Relaxed crystal structures

CdIn3SnP5 (C2221), relaxed in r2SCAN+rVV10:
{"group": "C222_1", "cell": {"a": 29.2, "b": 5.896, "c": 5.893}, "sites": [["Cd", "4a", 0.3488, 0, 0], ["Sn", "4a", 0.1494, 0, 0], ["In", "4a", 0.7502, 0, 0], ["In", "4a", 0.9505, 0, 0], ["In", "4a", 0.5511, 0, 0], ["P", "4b", 0, 0.2554, 0.25], ["P", "8c", 0.1006, 0.2478, 0.7493], ["P", "8c", 0.1998, 0.2453, 0.2443]]}

CdIn2SnP4 (P-42m), relaxed in r2SCAN+rVV10:
{"group": "P-42m", "cell": {"a": 5.89, "c": 5.839}, "sites": [["Cd", "1a", 0, 0, 0], ["Sn", "1d", 0.5, 0.5, 0], ["In", "2f", 0.5, 0, 0.5], ["P", "4n", 0.2506, 0.2506, 0.2476]]}

CdGa2SnP4 (I-4), relaxed in r2SCAN+rVV10:
{"group": "I-4", "cell": {"a": 5.654, "c": 11.233}, "sites": [["Ga", "2a", 0, 0, 0], ["Cd", "2c", 0, 0.5, 0.25], ["Sn", "2b", 0, 0, 0.5], ["Ga", "2d", 0, 0.5, 0.75], ["P", "8g", 0.2481, 0.275, 0.6256]]}

CdGa3SnP5 (P1), relaxed in r2SCAN+rVV10:
{"group": "P1", "cell": {"a": 5.615, "b": 6.845, "c": 6.866, "alpha": 80.44, "beta": 65.89, "gamma": 65.82}, "sites": [["Cd", "1a", 0, 0, 0], ["Sn", "1a", 0.8158, 0.592, 0.7926], ["Ga", "1a", 0.6058, 0.1972, 0.585], ["Ga", "1a", 0.4053, 0.7987, 0.3963], ["Ga", "1a", 0.2134, 0.3949, 0.2], ["P", "1a", 0.1909, 0.297, 0.8953], ["P", "1a", 0.957, 0.9077, 0.6751], ["P", "1a", 0.7551, 0.493, 0.4802], ["P", "1a", 0.5302, 0.0993, 0.3104], ["P", "1a", 0.3608, 0.6859, 0.1115]]}

CdGa2SnP4 (P-42m), relaxed in r2SCAN+rVV10:
{"group": "P-42m", "cell": {"a": 5.638, "c": 5.663}, "sites": [["Cd", "1a", 0, 0, 0], ["Sn", "1d", 0.5, 0.5, 0], ["Ga", "2f", 0.5, 0, 0.5], ["P", "4n", 0.2483, 0.2483, 0.2695]]}

CdGa2SnP4 (I-42m), relaxed in r2SCAN+rVV10:
{"group": "I-42m", "cell": {"a": 5.642, "c": 11.315}, "sites": [["Cd", "2a", 0, 0, 0], ["Sn", "2b", 0, 0, 0.5], ["Ga", "4d", 0, 0.5, 0.25], ["P", "8i", 0.2518, 0.2518, 0.1351]]}

CdInGaSnP4 (P222), relaxed in r2SCAN+rVV10:
{"group": "P222", "cell": {"a": 5.705, "b": 5.84, "c": 5.731}, "sites": [["Cd", "1a", 0, 0, 0], ["Sn", "1e", 0.5, 0.5, 0], ["In", "1f", 0.5, 0, 0.5], ["Ga", "1g", 0, 0.5, 0.5], ["P", "4u", 0.2379, 0.2609, 0.2591]]}

CdGa2SnP4 (P-42m), relaxed in r2SCAN:
{"group": "P-42m", "cell": {"a": 5.657, "c": 5.681}, "sites": [["Cd", "1a", 0, 0, 0], ["Sn", "1d", 0.5, 0.5, 0], ["Ga", "2f", 0.5, 0, 0.5], ["P", "4n", 0.2485, 0.2485, 0.2694]]}
